Relaxed surfaces of HgSbAs (I212121)

Miller indices refer to the conventional cell with roughly a = 8.5 Å, b = 8.2 Å, c = 4.9 Å. A slab's termination, or an adsorbate's site, needn't be the most stable one. Unless it was free, the lattice is the bulk crystal's, which may come from another functional.

A (110) slab (12 As, 12 Hg and 12 Sb atoms), relaxed in r2SCAN+rVV10 with the first 14 atoms held:
36
Lattice="6.3375 0 0 2.4133 9.1695 0 0 0 31.6153" pbc="T T F"
Hg 1.794 2.827 12.918
Hg 6.169 7.412 12.918
Sb 3.909 1.673 14.537
Sb 1.947 6.257 14.537
As 6.652 4.203 14.76
As 4.69 8.788 14.76
Hg 6.305 0.639 15.808
Hg 4.343 5.224 15.808
As 3.486 2.848 16.855
As 7.862 7.433 16.855
Sb 0.873 3.086 17.078
Sb 5.249 7.671 17.078
Hg 3.46 0.828 18.697
Hg 1.498 5.413 18.697
Hg 6.727 4.935 7.881
Sb 6.512 8.448 8.697
Sb 2.459 3.442 8.828
As 0.727 1.46 8.916
As 4.872 6.385 8.945
Hg 2.399 7.292 9.926
Hg 5.016 2.567 10.213
As 1.897 4.831 11.041
As 3.806 0.291 11.109
Sb 5.583 5.161 11.219
Sb 1.189 0.475 11.322
Sb 3.511 4.242 20.419
Sb 7.909 8.917 20.392
As 1.96 2.069 20.619
As 6.385 6.732 20.555
Hg 4.016 7.732 20.611
Hg 5.98 3.175 22.184
As 3.029 5.636 22.685
As 5.292 0.699 22.811
Sb 2.643 0.725 22.859
Sb 6.729 5.759 22.958
Hg 2.874 3.287 23.704

A (110) slab (6 As, 6 Hg and 6 Sb atoms), relaxed in r2SCAN+rVV10 with the first 6 atoms held:
18
Lattice="4.987 0 0 2.4935 5.8264 0 0 0 29.9968" pbc="T T F"
Hg 3.094 2.761 12.918
Sb 4.987 4.252 14.537
As 1.247 1.943 14.76
Hg 4.387 0.221 15.808
As 3.74 4.326 16.855
Sb 2.493 2.017 17.078
Hg 5.621 1.715 7.664
Sb 2.703 3.258 8.615
As 3.569 0.737 8.929
Hg 4.324 4.961 10.676
As 6.303 3.227 10.887
Sb 4.86 1.022 11.255
Hg 5.61 3.66 18.798
Sb 2.564 5.005 20.343
As 3.76 2.637 20.472
Hg 2.013 0.921 22.136
As 6.386 5.008 22.695
Sb 5.012 2.765 22.783

A (010) slab (8 As, 8 Hg and 8 Sb atoms), relaxed in r2SCAN+rVV10 with the first 8 atoms held:
24
Lattice="4.987 0 0 0 8.7511 0 0 0 29.6688" pbc="T T F"
As 3.74 4.977 12.911
As 1.247 8.15 12.911
Sb 0 6.563 14.603
Hg 3.094 0 14.834
Hg 1.893 4.376 14.834
Sb 0 2.188 15.066
As 1.247 0.601 16.758
As 3.74 3.774 16.758
Sb 0.441 2.396 7.332
Hg 3.344 0.7 7.547
As 3.832 3.905 8.815
As 1.316 0.602 9.125
Hg 0.57 4.89 10.484
Sb 2.576 2.413 10.64
Sb 2.57 6.637 11.218
Hg 4.433 0.627 11.515
Hg 0.554 5.003 18.153
Sb 2.417 2.261 18.45
Sb 2.411 6.788 19.029
Hg 4.417 0.514 19.185
As 3.671 4.978 20.543
As 1.155 8.281 20.853
Hg 1.643 5.075 22.121
Sb 4.546 6.772 22.337
